Relaxed structures from a DFT study of the aqueous cleavage of the Ge-F bond of Ge(OH)3-F by water; 3 further explicit waters

They can include metastable forms and fragments. Learned potentials proposed many of the starting structures.

The reactants' complex (1 F, 1 Ge, 11 H and 7 O atoms, singlet), relaxed in B3LYP-D4 in a continuum of water:
20
pbc="F F F"
O 1.447 -1.939 -0.466
Ge -0.111 -2.306 0.271
O -0.331 -1.64 1.888
O -1.491 -2.075 -0.805
F -0.05 -4.039 0.548
O -1.506 0.642 -1.045
O 1.729 1.837 0.841
O -0.755 1.021 1.555
O 1.192 0.55 -1.539
H 1.427 -1.049 -0.909
H -0.507 -0.66 1.849
H -1.624 -1.106 -0.977
H -1.405 0.904 -0.097
H -2.203 1.203 -1.417
H 1.846 2.792 0.726
H 1.659 1.472 -0.073
H -1.177 1.561 2.24
H 0.144 1.415 1.398
H 1.507 0.759 -2.432
H 0.21 0.659 -1.555

The products' complex (1 F, 1 Ge, 11 H and 7 O atoms, singlet), relaxed in B3LYP-D4 in a continuum of water:
20
pbc="F F F"
O -0.818 -1.838 0.71
Ge -1.657 -0.312 1.02
O -2.004 0.547 -0.52
O -0.795 0.836 2.041
F 1.279 -0.173 -2.726
O 0.312 1.647 -1.505
O -3.14 -0.654 1.927
O 1.685 -1.358 -0.289
O 1.636 1.142 0.836
H 0.085 -1.702 0.322
H -2.394 -0.036 -1.193
H 0.116 1.012 1.694
H -0.578 1.325 -1.214
H 0.848 0.636 -2.225
H 0.843 1.657 -0.671
H 1.637 -1.095 -1.235
H 2.35 -2.062 -0.237
H 2.442 1.521 1.218
H 1.858 0.224 0.551
H -3.704 -1.316 1.495

An intermediate (1 F, 1 Ge, 11 H and 7 O atoms, singlet), relaxed in B3LYP-D4 in a continuum of water:
20
pbc="F F F"
O 0.982 -0.951 0.607
Ge 0.182 0.483 1.358
O -1.575 0.41 1.697
O 1.11 2.009 1.493
F 0.645 -0.063 3.067
O 1.734 1.502 -2.043
O -0.325 1.108 -0.443
O -1.976 -0.429 -1.751
O -0.581 -2.605 -0.944
H 1.419 -1.48 1.295
H -1.724 0.091 2.602
H 1.566 2.041 2.349
H 2.383 0.789 -1.929
H 2.212 2.31 -1.797
H -0.995 0.529 -0.94
H 0.457 1.259 -1.056
H -2.866 -0.413 -1.367
H -1.592 -1.308 -1.494
H -1.051 -3.217 -0.357
H -0.006 -2.067 -0.348

An intermediate (1 F, 1 Ge, 11 H and 7 O atoms, singlet), relaxed in B3LYP-D4 in a continuum of water:
20
pbc="F F F"
O -2.371 0.96 -1.93
Ge -1.017 0.943 -0.741
O -1.318 0.814 1.042
O 0.689 1.107 -1.343
F -1.119 2.818 -0.592
O 0.037 -0.848 2.705
O 2.696 -0.396 -0.314
O -0.941 -0.938 -0.814
O 0.862 -1.99 0.544
H -2.633 1.875 -2.114
H -1.409 1.704 1.418
H 0.921 2.048 -1.41
H -0.52 -0.217 2.177
H -0.588 -1.371 3.232
H 2.031 0.199 -0.749
H 3.247 -0.745 -1.032
H -0.947 -1.263 -1.727
H 1.681 -1.456 0.249
H 0.085 -1.6 -0.07
H 0.613 -1.645 1.471
